Relaxed point defects in AgCO2 (P21/c)

Each is one defect in a periodic cell, named by the atoms that it adds and removes. Nearby atoms may have rearranged, and its site needn't be the most stable one. Unless it was free, the lattice is the bulk crystal's, which may come from another functional.

O in place of one C atom (Ag24C23O49, charge +2), loosely relaxed in r2SCAN:
96
Lattice="-2.1537 -6.3079 9.2061 2.1537 -6.3079 -9.2061 10.0435 -6.3079 -0.0015" pbc="T T T"
O 8.118 -10.673 -8.154
O 3.659 -8.04 -8.129
Ag 2.166 -6.322 -7.795
Ag 7.574 -9.531 -5.98
Ag 4.397 -9.362 -6.047
O 6.314 -11.424 -5.768
O 9.739 -11.175 -5.692
O 1.747 -7.463 -5.657
O 2.988 -5.067 -5.736
O 5.207 -7.315 -5.581
C 6.36 -12.034 -4.664
C 9.809 -11.803 -4.605
C 2.342 -7.098 -4.604
C 3.036 -5.709 -4.647
C 9.129 -13.197 -4.541
C 5.785 -6.903 -4.538
O 6.902 -11.612 -3.604
O 3.69 -11.395 -3.617
O 10.402 -11.415 -3.554
O 3.595 -5.317 -3.588
O 2.402 -7.736 -3.517
O 9.115 -7.719 -3.484
O 9.176 -13.808 -3.436
O 5.863 -7.529 -3.446
Ag 0.908 -9.452 -3.24
Ag 7.736 -9.54 -3.209
Ag 4.627 -9.391 -3.246
Ag 1.32 -3.095 -3.208
Ag 3.921 -12.783 -1.736
Ag 6.737 -12.625 -1.407
Ag 10.041 -12.46 -1.416
Ag 3.207 -6.358 -1.444
Ag 6.643 -6.362 -1.412
O 1.804 -11.006 -1.197
O 8.654 -17.082 -1.098
O 5.235 -10.806 -1.124
O 8.625 -10.784 -1.123
O 5.273 -4.624 -1.082
O 1.943 -4.468 -1.096
O 7.459 -14.685 -0.988
O 4.062 -8.392 -1.03
O 7.386 -8.417 -1.045
O 0.56 -8.17 -1.004
O 0.729 -2.071 -1.012
C 2.19 -10.87 -0.102
C 8.762 -16.445 -0.015
C 8.094 -15.046 0.04
C 5.331 -10.167 -0.036
C 8.658 -10.149 -0.031
C 4.648 -8.771 0.02
C 7.983 -8.779 0.006
O 1.372 -8.558 0.012
C 5.379 -3.987 -0.001
C 2.016 -3.828 -0.011
C 1.37 -2.409 0.022
C 4.758 -15.2 0.052
O 9.352 -16.833 1.031
O 2.611 -10.757 0.989
O 5.927 -10.554 1.006
O 9.198 -10.526 1.046
O 1.512 -7.661 1.011
O 4.949 -14.546 1.11
O 8.215 -14.386 1.111
O 4.722 -8.145 1.113
O 8.077 -8.134 1.086
O 2.558 -4.241 1.053
Ag 6.827 -12.599 1.425
Ag 3.393 -6.319 1.406
Ag 6.891 -6.297 1.395
Ag -0.055 -6.203 1.401
Ag 3.899 -12.695 1.606
Ag 8.91 -15.662 3.185
Ag 8.665 -9.455 3.195
Ag 5.611 -9.364 3.189
Ag 1.901 -9.445 3.388
O 7.483 -11.36 3.487
O 4.224 -11.186 3.496
O 0.83 -4.836 3.468
O 6.324 -13.784 3.578
O 2.929 -7.512 3.566
O -0.316 -7.277 3.565
O 6.428 -7.302 3.607
C 0.925 -5.476 4.547
C 6.893 -13.39 4.635
C 7.545 -11.979 4.587
C 4.291 -11.808 4.595
C 3.53 -7.123 4.612
C 0.266 -6.877 4.614
O 8.084 -11.563 5.647
O 4.854 -11.407 5.649
O 3.607 -7.751 5.701
O 0.36 -7.514 5.697
Ag 5.789 -9.406 6.018
Ag 2.337 -9.625 6.131
Ag 7.535 -12.757 7.796
O 1.957 -8.509 8.246

O in place of one C atom (Ag24C23O49, charge -2), relaxed in r2SCAN:
96
Lattice="-2.1537 -6.3079 9.2061 2.1537 -6.3079 -9.2061 10.0435 -6.3079 -0.0015" pbc="T T T"
O 8.12 -10.619 -8.198
O 3.591 -8.061 -8.135
Ag 2.199 -6.258 -7.819
Ag 4.42 -9.464 -6.083
Ag 7.524 -9.534 -6.042
O 3.105 -5.125 -5.783
O 6.346 -11.468 -5.704
O 1.856 -7.486 -5.671
O 5.24 -7.387 -5.682
O 9.739 -11.122 -5.65
C 3.121 -5.717 -4.669
C 9.283 -13.219 -4.588
C 6.483 -12.056 -4.599
C 9.893 -11.798 -4.598
C 2.447 -7.109 -4.62
C 5.778 -6.959 -4.624
O 3.788 -11.523 -3.654
O 7.032 -11.57 -3.563
O 10.509 -11.443 -3.554
O 3.628 -5.283 -3.6
O 9.212 -13.819 -3.478
O 2.518 -7.749 -3.538
O 9.014 -7.652 -3.464
O 5.844 -7.579 -3.528
Ag 4.628 -9.483 -3.282
Ag 1.364 -3.117 -3.268
Ag 7.847 -9.556 -3.247
Ag 1.063 -9.504 -3.177
Ag 3.385 -12.674 -1.502
Ag 6.703 -6.356 -1.479
Ag 6.488 -12.647 -1.374
Ag 10.146 -12.773 -1.317
Ag 3.061 -6.38 -1.334
O 1.893 -10.895 -1.214
O 8.702 -10.907 -1.178
O 5.281 -10.753 -1.172
O 0.538 -8.631 -1.058
O 7.487 -8.465 -1.08
O 4.116 -8.339 -1.132
O 5.228 -4.615 -1.097
O 1.915 -4.45 -1.125
O 7.447 -14.642 -1.048
O 0.74 -2.039 -1.049
C 8.722 -10.28 -0.089
C 2.031 -10.233 -0.148
C 5.371 -10.092 -0.101
C 4.752 -8.675 -0.091
C 8.671 -16.43 -0.031
C 4.678 -15.166 0.01
C 8.017 -15.034 0.011
O 1.454 -9.02 0.018
C 8.087 -8.863 -0.044
C 5.339 -3.956 -0.033
C 2.018 -3.809 -0.039
C 1.342 -2.409 -0.002
O 2.708 -10.561 0.876
O 4.92 -7.975 0.937
O 9.227 -16.832 1.027
O 9.227 -10.689 0.996
O 5.936 -10.487 0.956
O 8.211 -8.213 1.03
O 2.623 -4.202 0.99
O 4.78 -14.512 1.088
O 8.047 -14.398 1.099
Ag 3.583 -12.575 1.342
Ag 6.714 -12.574 1.442
Ag 6.935 -6.313 1.357
Ag 3.122 -6.59 1.54
Ag 0.186 -6.276 1.516
O 1.482 -7.355 2.796
Ag 1.543 -9.379 3.034
Ag 5.669 -9.392 3.109
Ag 8.802 -15.501 3.159
Ag 8.71 -9.496 3.179
O 4.194 -11.246 3.422
O 7.295 -11.287 3.504
O 6.748 -7.364 3.51
O 6.248 -13.767 3.588
O 0.624 -4.693 3.622
O 3.935 -7.922 3.704
O -0.865 -7.042 3.873
C 4.248 -11.849 4.517
C 6.79 -13.338 4.648
C 7.395 -11.918 4.594
C 0.849 -5.477 4.589
C 3.878 -7.217 4.726
C 0.091 -6.82 4.665
O 4.788 -11.425 5.584
O 7.924 -11.479 5.652
O 0.382 -7.556 5.667
Ag 2.314 -9.524 5.874
O 3.534 -7.623 5.886
Ag 5.812 -9.43 5.997
Ag 7.696 -12.632 7.79
O 6.383 -10.787 8.106
O 1.938 -8.472 8.172

O in place of one C atom (Ag24C23O49, charge -4), loosely relaxed in r2SCAN:
96
Lattice="-2.1537 -6.3079 9.2061 2.1537 -6.3079 -9.2061 10.0435 -6.3079 -0.0015" pbc="T T T"
O 8.112 -10.646 -8.217
Ag 4.456 -9.56 -6.081
Ag 7.491 -9.537 -6.072
O 3.084 -5.099 -5.828
O 6.344 -11.481 -5.711
O 1.772 -7.411 -5.654
O 5.229 -7.428 -5.671
O 9.665 -11.072 -5.626
C 3.13 -5.698 -4.718
C 9.255 -13.201 -4.618
C 6.502 -12.069 -4.61
C 9.851 -11.777 -4.6
C 2.446 -7.082 -4.649
C 5.785 -6.991 -4.628
O 3.854 -11.606 -3.669
O 3.673 -5.267 -3.664
O 7.043 -11.58 -3.574
O 10.483 -11.445 -3.559
O 2.595 -7.75 -3.586
O 9.174 -13.812 -3.515
O 5.897 -7.61 -3.536
O 9.026 -7.622 -3.442
Ag 4.603 -9.539 -3.264
Ag 7.794 -9.529 -3.239
Ag 0.958 -9.399 -3.186
Ag 1.287 -3.106 -3.171
Ag 6.774 -6.318 -1.488
Ag 6.356 -12.722 -1.372
O 2.311 -10.127 -1.395
Ag 3.294 -6.443 -1.379
Ag 9.853 -12.692 -1.305
Ag 2.677 -12.787 -1.152
O 8.601 -10.865 -1.18
O 5.376 -10.757 -1.172
O 4.45 -8.253 -1.186
O 0.287 -8.461 -1.066
O 7.529 -8.41 -1.081
O 1.995 -4.726 -1.111
O 5.265 -4.598 -1.136
O 7.371 -14.674 -1.009
O 0.586 -2.472 -0.926
C 2.2 -9.64 -0.253
C 8.603 -10.284 -0.061
C 5.442 -10.115 -0.094
C 4.946 -8.661 -0.094
C 5.351 -3.961 -0.055
C 8.589 -16.475 -0.014
C 4.723 -15.164 -0.003
C 7.992 -15.062 0.025
C 8.066 -8.839 -0.019
O 1.228 -8.698 0.029
C 2.088 -4.088 -0.015
C 1.195 -2.848 0.12
O 2.891 -9.875 0.776
Ag 0.806 -12.324 1.048
O 9.018 -10.776 1.023
O 5.915 -10.558 0.993
O 5.072 -7.985 0.954
O 2.805 -4.422 0.964
O 9.076 -16.933 1.053
O 4.831 -14.535 1.092
O 8.062 -14.416 1.11
O 8.177 -8.205 1.056
Ag 7.054 -6.256 1.341
O 1.107 -2.326 1.255
Ag 6.628 -12.655 1.434
Ag 3.45 -12.475 1.369
Ag 3.136 -6.731 1.523
Ag 0.112 -6.321 1.564
O 1.474 -7.307 2.878
Ag 1.574 -9.364 2.998
Ag 5.708 -9.409 3.1
Ag 8.865 -15.541 3.165
Ag 8.751 -9.464 3.158
O 4.155 -11.264 3.401
O 7.279 -11.299 3.469
O 6.732 -7.337 3.476
O 6.249 -13.785 3.614
O 3.974 -7.93 3.659
O 0.562 -4.712 3.693
O -0.877 -7.092 3.945
C 4.23 -11.87 4.496
C 7.382 -11.903 4.572
C 0.856 -5.525 4.625
C 6.797 -13.328 4.658
C 3.936 -7.243 4.697
C 0.102 -6.864 4.712
O 4.785 -11.435 5.549
O 7.891 -11.427 5.622
O 0.404 -7.594 5.719
Ag 2.218 -9.466 5.903
O 3.652 -7.685 5.856
Ag 5.793 -9.436 6.037
Ag 7.882 -12.628 7.734
O 6.318 -10.8 8.097
O 2.034 -8.427 8.151

O in place of one C atom (Ag24C23O49, charge +1, atomic moments summing to 0.9 μB), loosely relaxed in r2SCAN:
96
Lattice="-2.1537 -6.3079 9.2061 2.1537 -6.3079 -9.2061 10.0435 -6.3079 -0.0015" pbc="T T T"
O 8.123 -10.684 -8.186
O 3.65 -8.01 -8.145
Ag 2.129 -6.326 -7.792
Ag 4.407 -9.346 -6.059
Ag 7.58 -9.531 -5.996
O 6.271 -11.385 -5.734
O 9.705 -11.146 -5.69
O 2.974 -5.067 -5.732
O 1.738 -7.459 -5.644
O 5.203 -7.292 -5.601
C 6.348 -12.014 -4.645
C 9.807 -11.785 -4.61
C 2.343 -7.096 -4.596
C 5.795 -6.889 -4.561
C 3.033 -5.706 -4.644
C 9.129 -13.179 -4.542
O 6.924 -11.613 -3.593
O 3.716 -11.382 -3.591
O 10.428 -11.408 -3.574
O 3.597 -5.321 -3.584
O 2.415 -7.741 -3.514
O 9.124 -7.723 -3.5
O 5.889 -7.522 -3.477
O 9.192 -13.798 -3.443
Ag 7.749 -9.54 -3.205
Ag 0.898 -9.442 -3.213
Ag 4.641 -9.37 -3.242
Ag 1.337 -3.086 -3.21
Ag 4.006 -12.774 -1.704
Ag 6.819 -12.596 -1.398
Ag 10.09 -12.49 -1.416
Ag 3.142 -6.366 -1.403
Ag 6.649 -6.359 -1.425
O 1.813 -11.094 -1.208
O 8.635 -17.078 -1.093
O 5.244 -10.787 -1.12
O 8.609 -10.799 -1.128
O 5.258 -4.637 -1.108
O 1.937 -4.438 -1.111
O 7.452 -14.683 -0.993
O 4.066 -8.38 -1.032
O 7.391 -8.422 -1.028
O 0.55 -8.25 -0.988
O 0.711 -2.053 -1.022
C 2.202 -10.942 -0.116
C 8.73 -16.447 -0.004
C 4.755 -15.217 0.031
C 8.062 -15.054 0.048
C 8.684 -10.163 -0.041
C 5.338 -10.145 -0.034
C 4.644 -8.756 0.024
C 7.999 -8.792 0.013
O 1.351 -8.703 0.022
C 5.372 -4.002 -0.026
C 2.013 -3.796 -0.026
C 1.36 -2.385 0.01
O 9.307 -16.842 1.045
O 2.631 -10.829 0.972
O 5.939 -10.534 1.006
O 9.27 -10.533 1.014
O 2.565 -4.203 1.034
O 4.953 -14.568 1.092
O 8.156 -14.404 1.125
O 8.096 -8.153 1.098
O 4.701 -8.137 1.12
O 1.406 -7.916 1.132
Ag 6.871 -12.57 1.412
Ag 3.358 -6.301 1.399
Ag 6.877 -6.32 1.399
Ag 0.039 -6.213 1.404
Ag 3.965 -12.701 1.597
Ag 8.906 -15.638 3.182
Ag 8.694 -9.471 3.194
Ag 5.606 -9.342 3.191
Ag 1.848 -9.414 3.315
O 7.471 -11.346 3.49
O 4.236 -11.173 3.474
O 0.802 -4.795 3.52
O 6.316 -13.771 3.568
O 2.907 -7.476 3.58
O -0.324 -7.252 3.603
O 6.409 -7.281 3.614
C 6.891 -13.386 4.625
C 7.538 -11.973 4.585
C 4.299 -11.794 4.574
C 3.52 -7.105 4.622
C 0.267 -6.855 4.647
C 0.924 -5.451 4.585
O 8.08 -11.561 5.646
O 4.859 -11.391 5.629
O 3.614 -7.747 5.704
O 0.375 -7.498 5.725
Ag 5.789 -9.389 6.021
Ag 2.329 -9.621 6.071
Ag 7.508 -12.749 7.798
O 1.957 -8.516 8.227

O in place of one C atom (Ag24C23O49, charge -1, atomic moments summing to 0.9 μB), loosely relaxed in r2SCAN:
96
Lattice="-2.1537 -6.3079 9.2061 2.1537 -6.3079 -9.2061 10.0435 -6.3079 -0.0015" pbc="T T T"
O 8.117 -10.626 -8.194
O 3.578 -8.056 -8.125
Ag 2.176 -6.265 -7.812
Ag 4.413 -9.412 -6.056
Ag 7.511 -9.548 -6.034
O 3.046 -5.108 -5.766
O 6.304 -11.467 -5.704
O 1.828 -7.488 -5.66
O 5.236 -7.347 -5.665
O 9.73 -11.14 -5.65
C 3.089 -5.709 -4.659
C 9.242 -13.223 -4.572
C 6.45 -12.067 -4.604
C 9.876 -11.813 -4.594
C 2.425 -7.11 -4.612
C 5.794 -6.933 -4.612
O 7.014 -11.598 -3.573
O 3.744 -11.479 -3.598
O 10.5 -11.457 -3.556
O 3.614 -5.276 -3.597
O 9.203 -13.829 -3.464
O 2.511 -7.753 -3.534
O 9.077 -7.703 -3.5
O 5.874 -7.563 -3.522
Ag 4.647 -9.451 -3.262
Ag 7.831 -9.576 -3.235
Ag 1.066 -9.527 -3.182
Ag 1.303 -3.118 -3.242
Ag 3.372 -12.676 -1.453
Ag 6.714 -6.353 -1.464
Ag 6.472 -12.643 -1.383
Ag 3.055 -6.378 -1.38
Ag 10.12 -12.775 -1.321
O 1.89 -10.902 -1.199
O 8.72 -10.911 -1.157
O 5.278 -10.744 -1.156
O 8.561 -17.07 -1.095
O 0.566 -8.61 -1.081
O 7.489 -8.463 -1.083
O 4.126 -8.317 -1.118
O 5.246 -4.609 -1.1
O 1.912 -4.447 -1.112
O 7.444 -14.626 -1.028
O 0.735 -2.03 -1.04
C 8.713 -10.271 -0.077
C 2.023 -10.225 -0.144
C 5.361 -10.089 -0.08
C 4.732 -8.674 -0.069
C 8.693 -16.409 -0.024
C 4.684 -15.165 0.011
C 8.046 -15.007 0.016
O 1.467 -9.003 0.004
C 8.073 -8.858 -0.037
C 5.348 -3.954 -0.033
C 2.011 -3.803 -0.03
C 1.336 -2.402 0.008
O 2.685 -10.553 0.893
O 9.247 -16.816 1.034
O 9.205 -10.674 1.018
O 5.922 -10.486 0.978
O 8.179 -8.212 1.04
O 4.866 -7.995 0.981
O 2.603 -4.193 1.01
O 4.783 -14.514 1.091
O 8.115 -14.353 1.095
Ag 3.576 -12.571 1.369
Ag 6.673 -12.587 1.437
Ag 6.941 -6.309 1.367
Ag 3.228 -6.463 1.482
Ag 0.145 -6.233 1.538
O 1.517 -7.45 2.44
Ag 1.672 -9.435 2.974
Ag 5.623 -9.368 3.131
Ag 8.809 -15.565 3.166
Ag 8.687 -9.482 3.2
O 7.358 -11.319 3.493
O 4.196 -11.205 3.45
O 6.657 -7.354 3.537
O 6.26 -13.787 3.572
O 0.718 -4.761 3.583
O 3.769 -7.896 3.656
O -0.672 -7.117 3.74
C 4.274 -11.827 4.536
C 6.829 -13.374 4.623
C 7.454 -11.958 4.577
C 0.876 -5.476 4.613
C 3.794 -7.217 4.701
C 0.127 -6.834 4.673
O 8.019 -11.547 5.626
O 4.845 -11.423 5.594
O 0.344 -7.55 5.691
Ag 2.335 -9.562 5.9
O 3.488 -7.634 5.865
Ag 5.838 -9.432 6.004
Ag 7.674 -12.633 7.791
O 1.941 -8.469 8.174
